Relaxed structures from a DFT study of Zr in place of Al at the 180° domain wall on (10-10) in wurtzite AlN

They can include metastable forms and reference structures, such as a clean host or a free molecule. Learned potentials proposed many of the starting structures, and made any amorphous part.

The defect with the wall at one place (Al215N216Zr, charge +1), relaxed in r2SCAN+rVV10:
432
Lattice="14.9181 0 0 0 12.4148 0 -0.0006 1.5534 24.2525" pbc="T T T"
N 2.724 2.243 0.942
Al 4.644 2.243 0.947
N 7.696 2.243 0.942
Al 9.615 2.243 0.947
N 12.668 2.243 0.941
Al 14.588 2.243 0.944
N 2.724 5.346 0.94
Al 4.644 5.346 0.946
N 7.696 5.346 0.942
Al 9.615 5.346 0.946
N 12.667 5.346 0.94
Al 14.587 5.346 0.943
N 2.724 8.45 0.941
Al 4.644 8.45 0.946
N 7.696 8.45 0.942
Al 9.615 8.45 0.947
N 12.668 8.45 0.941
Al 14.588 8.449 0.944
N 2.724 11.554 0.942
Al 4.644 11.554 0.946
N 7.696 11.554 0.942
Al 9.615 11.554 0.947
N 12.668 11.554 0.941
Al 14.588 11.553 0.944
N 0.254 0.691 1.81
Al 2.141 0.691 1.8
N 5.227 0.691 1.814
Al 7.114 0.691 1.803
N 10.198 0.691 1.815
Al 12.086 0.691 1.801
N 0.254 3.796 1.81
Al 2.142 3.795 1.8
N 5.227 3.795 1.814
Al 7.114 3.795 1.803
N 10.198 3.794 1.815
Al 12.085 3.795 1.801
N 0.254 6.897 1.81
Al 2.142 6.897 1.8
N 5.227 6.898 1.814
Al 7.114 6.898 1.803
N 10.198 6.898 1.815
Al 12.085 6.898 1.801
N 0.254 10.001 1.81
Al 2.142 10.001 1.8
N 5.227 10.002 1.814
Al 7.114 10.002 1.802
N 10.199 10.002 1.815
Al 12.086 10.002 1.801
N 2.732 0.692 3.601
Al 4.628 0.692 3.604
N 7.705 0.691 3.603
Al 9.599 0.691 3.606
N 12.677 0.691 3.602
Al 14.572 0.692 3.599
N 2.733 3.796 3.599
Al 4.628 3.796 3.604
N 7.705 3.795 3.603
Al 9.599 3.795 3.606
N 12.677 3.796 3.602
Al 14.572 3.798 3.598
N 2.733 6.896 3.599
Al 4.628 6.897 3.604
N 7.705 6.898 3.603
Al 9.599 6.898 3.606
N 12.677 6.897 3.601
Al 14.572 6.895 3.598
N 2.732 10.001 3.601
Al 4.628 10.001 3.604
N 7.704 10.002 3.603
Al 9.599 10.002 3.606
N 12.677 10.001 3.602
Al 14.572 10 3.599
N 0.246 2.247 4.485
Al 2.146 2.246 4.487
N 5.219 2.243 4.496
Al 7.117 2.243 4.492
N 10.19 2.243 4.499
Al 12.087 2.244 4.489
N 0.245 5.346 4.496
Al 2.145 5.346 4.49
N 5.219 5.346 4.498
Al 7.117 5.346 4.494
N 10.191 5.346 4.5
Al 12.089 5.346 4.493
N 0.247 8.446 4.486
Al 2.146 8.447 4.487
N 5.219 8.449 4.496
Al 7.117 8.449 4.492
N 10.19 8.45 4.499
Al 12.087 8.449 4.489
N 0.246 11.554 4.487
Al 2.145 11.554 4.487
N 5.218 11.554 4.497
Al 7.116 11.554 4.492
N 10.191 11.554 4.5
Al 12.089 11.554 4.49
N 2.733 2.248 6.283
Al 4.63 2.246 6.284
N 7.703 2.244 6.29
Al 9.599 2.245 6.287
N 12.675 2.245 6.287
Al 14.572 2.255 6.266
N 2.731 5.347 6.288
Al 4.629 5.347 6.286
N 7.703 5.347 6.291
Al 9.6 5.347 6.289
N 12.677 5.347 6.29
Al 14.574 5.347 6.284
N 2.733 8.445 6.283
Al 4.63 8.447 6.284
N 7.703 8.45 6.29
Al 9.599 8.448 6.287
N 12.675 8.448 6.287
Al 14.572 8.438 6.266
N 2.73 11.554 6.287
Al 4.629 11.554 6.284
N 7.702 11.554 6.29
Al 9.597 11.554 6.287
N 12.676 11.554 6.29
Al 14.575 11.554 6.269
N 0.248 0.704 7.149
N 0.248 9.989 7.149
Al 2.147 0.698 7.165
N 5.216 0.692 7.181
Al 7.112 0.692 7.177
N 10.185 0.691 7.189
Al 12.08 0.694 7.171
N 0.244 3.794 7.184
Al 2.144 3.796 7.178
N 5.216 3.796 7.186
Al 7.114 3.796 7.181
N 10.189 3.794 7.188
Al 12.085 3.796 7.179
N 0.244 6.899 7.183
Al 2.144 6.897 7.178
N 5.216 6.898 7.186
Al 7.114 6.897 7.181
N 10.189 6.899 7.188
Al 12.085 6.897 7.18
Al 2.147 9.995 7.165
N 5.216 10.001 7.181
Al 7.112 10.001 7.177
N 10.185 10.002 7.189
Al 12.08 10 7.171
Al 14.571 0.727 8.912
Al 14.57 9.967 8.912
N 2.741 0.707 8.964
Al 4.638 0.702 8.969
N 7.687 0.69 8.978
Al 9.583 0.695 8.974
N 12.676 0.69 8.975
N 2.728 3.797 8.976
Al 4.628 3.799 8.975
N 7.702 3.796 8.978
Al 9.599 3.796 8.977
N 12.676 3.793 8.978
Al 14.574 3.8 8.971
N 2.727 6.897 8.976
Al 4.628 6.894 8.975
N 7.702 6.898 8.978
Al 9.599 6.897 8.977
N 12.676 6.901 8.978
Al 14.574 6.893 8.971
N 2.741 9.987 8.964
Al 4.638 9.991 8.969
N 7.687 10.003 8.978
Al 9.583 9.998 8.974
N 12.676 10.003 8.975
N 0.295 11.554 9.714
Al 2.197 11.554 9.811
Al 12.039 11.554 9.829
N 0.242 2.237 9.878
Al 2.147 2.249 9.866
N 5.215 2.248 9.873
Al 7.107 2.248 9.864
N 10.181 2.24 9.878
Al 12.075 2.246 9.863
N 0.242 5.347 9.875
Al 2.141 5.347 9.868
N 5.215 5.347 9.876
Al 7.111 5.347 9.867
N 10.188 5.347 9.876
Al 12.081 5.347 9.865
Al 2.147 8.445 9.866
N 5.215 8.446 9.873
Al 7.107 8.446 9.864
Al 12.075 8.447 9.863
N 0.243 8.456 9.878
N 10.181 8.453 9.878
N 5.188 11.554 9.879
Al 7.095 11.554 9.868
N 10.163 11.554 9.871
N 7.692 2.243 11.663
Al 9.577 2.249 11.674
N 12.682 2.243 11.662
N 2.751 2.262 11.66
Al 4.638 2.258 11.67
Al 14.566 2.313 11.673
N 2.743 5.347 11.662
Al 4.631 5.347 11.675
N 7.709 5.347 11.662
Al 9.594 5.347 11.673
N 12.678 5.347 11.661
Al 14.566 5.347 11.672
N 2.751 8.432 11.66
Al 4.638 8.436 11.67
Al 9.576 8.445 11.674
Al 14.566 8.381 11.673
N 7.692 8.451 11.663
N 12.682 8.451 11.662
N 2.657 11.555 11.671
Al 4.603 11.554 11.675
N 7.688 11.554 11.663
Al 9.577 11.554 11.676
N 12.591 11.554 11.663
Zr 14.654 11.554 11.681
N 0.241 3.823 12.548
Al 2.162 3.808 12.54
N 5.21 3.799 12.545
Al 7.127 3.799 12.537
N 10.173 3.794 12.539
Al 12.088 3.801 12.535
N 0.241 6.871 12.548
Al 2.162 6.886 12.54
N 5.21 6.895 12.545
Al 7.127 6.895 12.537
N 10.173 6.901 12.539
Al 12.088 6.893 12.535
N 5.172 10.005 12.547
Al 7.111 10.003 12.534
N 10.148 9.997 12.546
Al 12.043 9.971 12.542
N 5.173 13.104 12.547
Al 7.111 13.106 12.534
N 10.148 13.111 12.546
Al 12.043 13.138 12.542
N 0.294 0.836 12.622
N 0.294 9.859 12.622
Al 2.23 9.952 12.581
Al 2.23 13.157 12.581
Al 0.337 3.802 14.43
N 2.257 3.794 14.417
Al 5.314 3.8 14.425
N 7.231 3.797 14.413
Al 10.275 3.795 14.423
N 12.199 3.795 14.409
Al 0.337 6.892 14.43
N 2.257 6.901 14.417
Al 5.314 6.895 14.425
N 7.232 6.897 14.413
Al 10.275 6.899 14.423
N 12.199 6.9 14.409
N 2.29 10.001 14.447
Al 5.305 9.999 14.432
N 7.221 10.001 14.408
Al 10.262 10.002 14.431
N 12.193 10.002 14.407
N 2.29 13.108 14.447
Al 5.305 13.11 14.432
N 7.221 13.108 14.408
Al 10.262 13.107 14.431
N 12.193 13.107 14.407
Al 0.382 9.969 14.494
Al 0.382 13.14 14.494
N 4.734 2.25 15.297
Al 7.805 2.245 15.281
N 9.694 2.245 15.291
Al 12.778 2.246 15.282
Al 2.854 2.26 15.304
N 14.67 2.259 15.313
Al 2.839 5.347 15.286
N 4.726 5.347 15.292
Al 7.812 5.347 15.282
N 9.699 5.347 15.289
Al 12.779 5.347 15.28
N 14.668 5.347 15.296
Al 2.854 8.434 15.304
N 4.734 8.444 15.297
Al 7.805 8.449 15.281
N 9.694 8.449 15.291
Al 12.778 8.448 15.282
N 14.67 8.435 15.313
Al 2.863 11.555 15.312
N 4.739 11.555 15.3
Al 7.799 11.555 15.28
N 9.688 11.555 15.292
Al 12.78 11.555 15.273
N 14.682 11.555 15.275
N 2.246 2.247 17.088
Al 5.329 2.246 17.094
N 7.221 2.243 17.078
Al 10.294 2.245 17.088
N 12.19 2.244 17.076
Al 0.35 2.255 17.108
Al 0.349 5.347 17.093
N 2.245 5.347 17.08
Al 5.325 5.347 17.09
N 7.22 5.347 17.077
Al 10.295 5.347 17.087
N 12.19 5.347 17.075
Al 0.35 8.44 17.107
N 2.246 8.447 17.088
Al 5.329 8.449 17.094
Al 10.294 8.449 17.088
N 7.221 8.451 17.078
N 12.19 8.45 17.076
Al 0.35 11.555 17.099
N 2.245 11.555 17.09
Al 5.331 11.555 17.098
N 7.222 11.555 17.079
Al 10.295 11.555 17.087
N 12.195 11.555 17.069
Al 2.835 3.8 17.983
N 4.733 3.797 17.977
Al 7.807 3.796 17.974
N 9.705 3.796 17.974
Al 12.775 3.797 17.975
N 14.674 3.801 17.984
Al 2.835 6.895 17.983
N 4.733 6.898 17.977
Al 7.807 6.898 17.974
N 9.705 6.898 17.974
Al 12.775 6.898 17.975
N 14.674 6.894 17.984
Al 2.835 10 17.983
N 4.733 10.002 17.976
Al 7.809 10.003 17.975
N 9.707 10.003 17.973
Al 12.776 10.002 17.972
N 14.676 10.002 17.974
Al 2.835 13.109 17.983
N 4.733 13.107 17.976
Al 7.809 13.107 17.975
N 9.707 13.106 17.973
Al 12.776 13.108 17.972
N 14.676 13.107 17.974
Al 0.346 3.798 19.778
N 2.244 3.797 19.77
Al 5.321 3.796 19.773
N 7.218 3.796 19.765
Al 10.291 3.796 19.771
N 12.189 3.796 19.765
Al 0.345 6.897 19.778
N 2.244 6.898 19.77
Al 5.321 6.899 19.773
N 7.218 6.899 19.765
Al 10.291 6.899 19.771
N 12.189 6.899 19.765
Al 0.345 10.003 19.774
N 2.244 10.002 19.77
Al 5.321 10.003 19.773
N 7.219 10.003 19.765
Al 10.292 10.003 19.77
N 12.191 10.004 19.763
Al 0.345 13.107 19.774
N 2.244 13.107 19.77
Al 5.321 13.107 19.773
N 7.219 13.107 19.765
Al 10.292 13.107 19.771
N 12.191 13.106 19.763
Al 2.837 2.245 20.66
N 4.732 2.244 20.662
Al 7.81 2.244 20.657
N 9.704 2.244 20.66
Al 12.78 2.244 20.656
N 14.676 2.244 20.662
Al 2.837 5.348 20.662
N 4.732 5.347 20.663
Al 7.809 5.347 20.657
N 9.704 5.347 20.661
Al 12.78 5.347 20.657
N 14.675 5.347 20.666
Al 2.837 8.45 20.66
N 4.732 8.451 20.662
Al 7.81 8.451 20.657
N 9.704 8.451 20.66
Al 12.78 8.451 20.656
N 14.676 8.451 20.661
Al 2.837 11.555 20.66
N 4.732 11.555 20.661
Al 7.81 11.555 20.657
N 9.705 11.555 20.66
Al 12.781 11.555 20.656
N 14.676 11.555 20.661
N 7.211 2.244 22.449
N 12.182 2.244 22.448
N 7.211 5.348 22.449
N 12.181 5.347 22.449
N 7.211 8.451 22.448
N 12.182 8.452 22.447
N 7.211 11.555 22.448
N 12.182 11.555 22.448
Al 0.349 2.244 22.461
N 2.237 2.244 22.451
Al 5.323 2.244 22.461
Al 10.295 2.244 22.46
Al 0.349 5.348 22.463
N 2.237 5.348 22.452
Al 5.324 5.348 22.462
Al 10.294 5.348 22.46
Al 0.349 8.451 22.461
N 2.237 8.451 22.45
Al 5.324 8.451 22.461
Al 10.295 8.451 22.46
Al 0.349 11.555 22.461
N 2.237 11.555 22.45
Al 5.323 11.555 22.461
Al 10.295 11.555 22.46
Al 2.821 3.796 23.317
N 4.741 3.796 23.322
Al 7.794 3.796 23.317
N 9.713 3.796 23.322
Al 12.765 3.796 23.316
N 14.685 3.795 23.321
Al 2.822 6.9 23.317
N 4.742 6.9 23.322
Al 7.794 6.9 23.316
N 9.713 6.9 23.322
Al 12.764 6.9 23.315
N 14.684 6.9 23.32
Al 2.821 10.003 23.317
N 4.741 10.003 23.321
Al 7.794 10.003 23.316
N 9.714 10.003 23.322
Al 12.765 10.003 23.315
N 14.685 10.003 23.32
Al 2.821 13.107 23.317
N 4.741 13.107 23.322
Al 7.794 13.107 23.316
N 9.713 13.107 23.322
Al 12.765 13.107 23.315
N 14.685 13.107 23.32

The defect with the wall at one place (Al215N216Zr, charge +1), relaxed in r2SCAN+rVV10:
432
Lattice="14.9181 0 0 0 12.4148 0 -0.0006 1.5534 24.2525" pbc="T T T"
N 2.725 2.243 0.941
Al 4.644 2.243 0.946
N 7.697 2.243 0.942
Al 9.616 2.243 0.947
N 12.668 2.243 0.941
Al 14.588 2.243 0.945
N 2.725 5.346 0.94
Al 4.645 5.346 0.946
N 7.697 5.346 0.942
Al 9.616 5.346 0.946
N 12.668 5.346 0.94
Al 14.588 5.346 0.943
N 2.724 8.45 0.941
Al 4.644 8.45 0.946
N 7.697 8.45 0.942
Al 9.616 8.45 0.947
N 12.668 8.45 0.941
Al 14.588 8.449 0.944
N 2.724 11.554 0.941
Al 4.644 11.554 0.946
N 7.697 11.554 0.942
Al 9.616 11.554 0.947
N 12.668 11.554 0.941
Al 14.588 11.553 0.944
N 0.254 0.691 1.81
Al 2.142 0.691 1.8
N 5.227 0.691 1.814
Al 7.115 0.691 1.803
N 10.199 0.691 1.815
Al 12.086 0.691 1.801
N 0.254 3.796 1.81
Al 2.143 3.795 1.8
N 5.228 3.795 1.814
Al 7.115 3.795 1.803
N 10.199 3.794 1.815
Al 12.086 3.795 1.801
N 0.254 6.897 1.81
Al 2.142 6.897 1.8
N 5.228 6.898 1.814
Al 7.115 6.898 1.803
N 10.199 6.898 1.815
Al 12.086 6.898 1.801
N 0.254 10.001 1.81
Al 2.142 10.001 1.8
N 5.227 10.002 1.814
Al 7.115 10.002 1.802
N 10.199 10.002 1.815
Al 12.086 10.002 1.801
N 2.733 0.692 3.601
Al 4.628 0.692 3.604
N 7.705 0.691 3.603
Al 9.599 0.691 3.606
N 12.678 0.691 3.603
Al 14.573 0.692 3.599
N 2.734 3.796 3.599
Al 4.629 3.796 3.604
N 7.705 3.795 3.603
Al 9.599 3.795 3.606
N 12.677 3.796 3.602
Al 14.572 3.798 3.598
N 2.734 6.896 3.599
Al 4.629 6.897 3.604
N 7.705 6.898 3.603
Al 9.599 6.898 3.606
N 12.677 6.897 3.602
Al 14.572 6.895 3.598
N 2.733 10.001 3.601
Al 4.628 10.001 3.604
N 7.705 10.002 3.603
Al 9.599 10.002 3.606
N 12.678 10.001 3.603
Al 14.573 10 3.599
N 0.247 2.247 4.485
Al 2.147 2.246 4.486
N 5.22 2.244 4.496
Al 7.118 2.243 4.493
N 10.19 2.243 4.499
Al 12.088 2.244 4.49
N 0.246 5.346 4.496
Al 2.146 5.346 4.49
N 5.219 5.346 4.498
Al 7.118 5.346 4.494
N 10.191 5.346 4.5
Al 12.089 5.346 4.494
N 0.247 8.445 4.486
Al 2.146 8.447 4.486
N 5.22 8.449 4.496
Al 7.118 8.449 4.493
N 10.19 8.45 4.499
Al 12.088 8.449 4.49
N 0.247 11.554 4.487
Al 2.146 11.554 4.487
N 5.218 11.554 4.496
Al 7.117 11.554 4.492
N 10.191 11.554 4.5
Al 12.089 11.554 4.49
N 2.734 2.249 6.282
Al 4.631 2.246 6.283
N 7.703 2.244 6.291
Al 9.599 2.245 6.287
N 12.675 2.245 6.288
Al 14.572 2.255 6.266
N 2.731 5.347 6.287
Al 4.63 5.347 6.286
N 7.704 5.346 6.291
Al 9.601 5.346 6.289
N 12.677 5.347 6.291
Al 14.574 5.347 6.284
N 2.734 8.444 6.282
Al 4.631 8.447 6.283
N 7.703 8.449 6.291
Al 9.599 8.448 6.287
N 12.675 8.448 6.288
Al 14.572 8.438 6.266
N 2.731 11.554 6.286
Al 4.63 11.554 6.283
N 7.703 11.554 6.29
Al 9.598 11.554 6.287
N 12.677 11.554 6.29
Al 14.575 11.554 6.269
N 0.249 0.704 7.148
N 0.249 9.989 7.148
Al 2.148 0.698 7.164
N 5.217 0.692 7.18
Al 7.113 0.692 7.178
N 10.186 0.691 7.189
Al 12.081 0.693 7.173
N 0.244 3.794 7.184
Al 2.144 3.797 7.178
N 5.217 3.796 7.186
Al 7.115 3.796 7.183
N 10.19 3.794 7.189
Al 12.086 3.796 7.182
N 0.244 6.899 7.185
Al 2.144 6.896 7.178
N 5.217 6.897 7.186
Al 7.115 6.897 7.183
N 10.19 6.899 7.189
Al 12.086 6.897 7.182
Al 2.148 9.995 7.164
N 5.217 10.001 7.18
Al 7.113 10.001 7.178
N 10.186 10.002 7.189
Al 12.081 9.999 7.173
Al 14.57 0.727 8.91
Al 14.57 9.966 8.91
N 2.742 0.707 8.962
Al 4.639 0.703 8.967
N 7.688 0.69 8.979
Al 9.583 0.695 8.973
N 12.676 0.69 8.976
N 2.728 3.797 8.975
Al 4.628 3.799 8.973
N 7.702 3.796 8.979
Al 9.598 3.796 8.977
N 12.677 3.793 8.98
Al 14.574 3.8 8.971
N 2.728 6.896 8.975
Al 4.628 6.894 8.973
N 7.702 6.898 8.979
Al 9.598 6.897 8.976
N 12.677 6.901 8.98
Al 14.574 6.893 8.971
N 2.742 9.986 8.963
Al 4.639 9.991 8.967
N 7.688 10.003 8.979
Al 9.582 9.998 8.973
N 12.677 10.003 8.976
N 0.297 11.554 9.71
Al 2.201 11.554 9.81
Al 12.043 11.554 9.836
N 0.243 2.236 9.879
Al 2.15 2.249 9.869
N 5.216 2.248 9.873
Al 7.11 2.248 9.871
N 10.183 2.24 9.878
Al 12.078 2.245 9.871
N 0.243 5.347 9.877
Al 2.144 5.347 9.872
N 5.215 5.347 9.875
Al 7.113 5.347 9.873
N 10.189 5.347 9.876
Al 12.084 5.347 9.871
Al 2.15 8.444 9.869
N 5.216 8.445 9.873
Al 7.11 8.446 9.871
Al 12.078 8.448 9.871
N 0.243 8.457 9.879
N 10.183 8.453 9.878
N 5.189 11.554 9.879
Al 7.098 11.554 9.874
N 10.165 11.554 9.87
N 7.688 2.242 11.668
Al 9.583 2.248 11.668
N 12.676 2.243 11.669
N 2.743 2.262 11.661
Al 4.641 2.256 11.665
Al 14.571 2.312 11.671
N 2.735 5.347 11.665
Al 4.634 5.347 11.669
N 7.701 5.347 11.667
Al 9.598 5.347 11.668
N 12.673 5.347 11.666
Al 14.571 5.347 11.669
N 2.743 8.432 11.661
Al 4.641 8.438 11.665
Al 9.583 8.445 11.668
Al 14.57 8.382 11.671
N 7.687 8.451 11.668
N 12.676 8.451 11.669
N 2.643 11.554 11.669
Al 4.605 11.554 11.67
N 7.686 11.554 11.668
Al 9.586 11.554 11.67
N 12.589 11.554 11.668
Zr 14.657 11.554 11.671
N 0.249 3.821 12.576
Al 2.146 3.808 12.565
N 5.218 3.798 12.569
Al 7.11 3.799 12.563
N 10.184 3.794 12.564
Al 12.076 3.802 12.563
N 0.249 6.873 12.576
Al 2.146 6.886 12.565
N 5.217 6.895 12.569
Al 7.11 6.895 12.563
N 10.184 6.9 12.564
Al 12.076 6.892 12.563
Al 2.2 9.95 12.594
N 5.189 10.006 12.565
Al 7.096 10.003 12.56
N 10.164 9.997 12.568
Al 12.039 9.971 12.578
N 5.189 13.103 12.565
Al 7.096 13.105 12.56
N 10.164 13.111 12.568
Al 12.039 13.137 12.578
Al 2.2 13.159 12.594
N 0.298 0.831 12.652
N 0.298 9.862 12.652
N 2.738 3.796 14.357
Al 4.629 3.798 14.37
N 7.71 3.796 14.354
Al 9.595 3.797 14.368
N 12.683 3.795 14.352
Al 14.572 3.805 14.378
N 2.738 6.898 14.357
Al 4.628 6.896 14.37
N 7.71 6.898 14.354
Al 9.595 6.897 14.368
N 12.683 6.899 14.352
Al 14.572 6.889 14.378
N 2.75 9.997 14.379
Al 4.637 9.999 14.383
N 7.696 10.002 14.353
Al 9.581 10 14.373
N 12.684 10.001 14.353
Al 14.567 9.966 14.438
N 2.75 13.112 14.379
Al 4.637 13.11 14.383
N 7.696 13.107 14.353
Al 9.581 13.108 14.373
N 12.684 13.108 14.353
Al 14.567 13.143 14.438
N 5.21 2.248 15.234
Al 7.127 2.248 15.229
N 10.177 2.242 15.229
Al 2.161 2.254 15.246
Al 12.093 2.251 15.23
N 0.237 5.347 15.242
Al 2.157 5.347 15.234
N 5.208 5.347 15.232
Al 7.128 5.347 15.227
N 10.182 5.347 15.228
Al 12.099 5.347 15.227
Al 2.161 8.44 15.246
N 5.21 8.446 15.234
Al 7.127 8.446 15.229
Al 12.093 8.443 15.23
N 10.177 8.452 15.229
N 0.238 11.554 15.225
Al 2.167 11.554 15.237
N 5.208 11.554 15.236
Al 7.125 11.554 15.23
N 10.174 11.554 15.226
Al 12.09 11.554 15.227
N 0.238 2.268 15.264
N 0.238 8.427 15.264
N 2.26 2.246 17.116
Al 5.31 2.245 17.116
N 7.23 2.244 17.103
Al 10.277 2.244 17.113
N 12.199 2.245 17.101
Al 0.342 2.253 17.137
Al 0.337 5.347 17.122
N 2.257 5.347 17.108
Al 5.31 5.347 17.114
N 7.23 5.347 17.102
Al 10.28 5.347 17.111
N 12.201 5.347 17.101
Al 0.342 8.441 17.137
N 2.26 8.449 17.116
Al 5.31 8.449 17.116
N 12.199 8.45 17.101
N 7.23 8.451 17.103
Al 10.277 8.45 17.113
Al 0.339 11.555 17.122
N 2.255 11.555 17.107
Al 5.312 11.555 17.118
N 7.231 11.555 17.103
Al 10.277 11.555 17.112
N 12.2 11.555 17.097
Al 2.842 3.799 17.977
N 4.728 3.796 17.98
Al 7.81 3.796 17.969
N 9.698 3.796 17.976
Al 12.781 3.797 17.97
N 14.669 3.8 17.989
Al 2.842 6.896 17.977
N 4.728 6.898 17.98
Al 7.81 6.898 17.969
N 9.698 6.898 17.976
Al 12.781 6.898 17.97
N 14.669 6.894 17.989
Al 2.841 10.003 17.975
N 4.727 10.003 17.978
Al 7.811 10.002 17.969
N 9.698 10.003 17.976
Al 12.78 10.002 17.968
N 14.67 10.003 17.978
Al 2.841 13.107 17.975
N 4.727 13.107 17.978
Al 7.81 13.107 17.969
N 9.698 13.106 17.976
Al 12.78 13.107 17.968
N 14.67 13.107 17.978
Al 0.35 3.798 19.784
N 2.246 3.797 19.77
Al 5.324 3.796 19.777
N 7.22 3.796 19.765
Al 10.294 3.796 19.775
N 12.19 3.796 19.765
Al 0.35 6.897 19.784
N 2.246 6.898 19.77
Al 5.324 6.899 19.777
N 7.22 6.899 19.765
Al 10.294 6.899 19.775
N 12.19 6.899 19.765
Al 0.349 10.004 19.779
N 2.245 10.004 19.767
Al 5.324 10.003 19.777
N 7.219 10.003 19.765
Al 10.294 10.003 19.775
N 12.191 10.003 19.763
Al 0.349 13.106 19.779
N 2.245 13.106 19.768
Al 5.324 13.107 19.777
N 7.219 13.107 19.765
Al 10.294 13.107 19.775
N 12.191 13.107 19.763
Al 2.837 2.244 20.658
N 4.732 2.244 20.661
Al 7.809 2.244 20.655
N 9.705 2.244 20.66
Al 12.78 2.244 20.655
N 14.677 2.243 20.662
Al 2.838 5.347 20.66
N 4.733 5.347 20.662
Al 7.809 5.347 20.655
N 9.704 5.347 20.66
Al 12.78 5.347 20.656
N 14.676 5.347 20.667
Al 2.837 8.451 20.657
N 4.733 8.451 20.661
Al 7.809 8.451 20.655
N 9.705 8.451 20.66
Al 12.78 8.451 20.654
N 14.677 8.452 20.662
Al 2.837 11.555 20.658
N 4.732 11.555 20.661
Al 7.809 11.555 20.655
N 9.705 11.555 20.66
Al 12.78 11.555 20.654
N 14.676 11.555 20.661
N 2.238 2.244 22.45
N 7.211 2.244 22.448
N 12.183 2.244 22.448
N 7.212 5.348 22.449
N 12.182 5.347 22.449
N 2.238 8.452 22.449
N 7.212 8.451 22.448
N 12.183 8.452 22.448
N 2.238 11.555 22.45
N 7.212 11.555 22.448
N 12.183 11.555 22.448
Al 0.35 2.244 22.462
Al 5.324 2.244 22.461
Al 10.296 2.244 22.461
Al 0.351 5.348 22.464
N 2.238 5.347 22.451
Al 5.325 5.348 22.462
Al 10.295 5.348 22.461
Al 0.351 8.452 22.461
Al 5.325 8.451 22.461
Al 10.296 8.451 22.46
Al 0.35 11.555 22.462
Al 5.324 11.555 22.461
Al 10.296 11.555 22.461
Al 2.822 3.796 23.317
N 4.742 3.796 23.322
Al 7.794 3.796 23.316
N 9.714 3.795 23.322
Al 12.766 3.796 23.316
N 14.686 3.795 23.321
Al 2.823 6.9 23.316
N 4.742 6.9 23.321
Al 7.794 6.9 23.316
N 9.714 6.9 23.322
Al 12.765 6.9 23.315
N 14.685 6.9 23.32
Al 2.822 10.003 23.316
N 4.742 10.003 23.321
Al 7.794 10.003 23.316
N 9.714 10.003 23.322
Al 12.766 10.003 23.315
N 14.686 10.003 23.32
Al 2.822 13.107 23.316
N 4.742 13.107 23.321
Al 7.794 13.107 23.316
N 9.714 13.107 23.322
Al 12.766 13.107 23.315
N 14.686 13.106 23.32
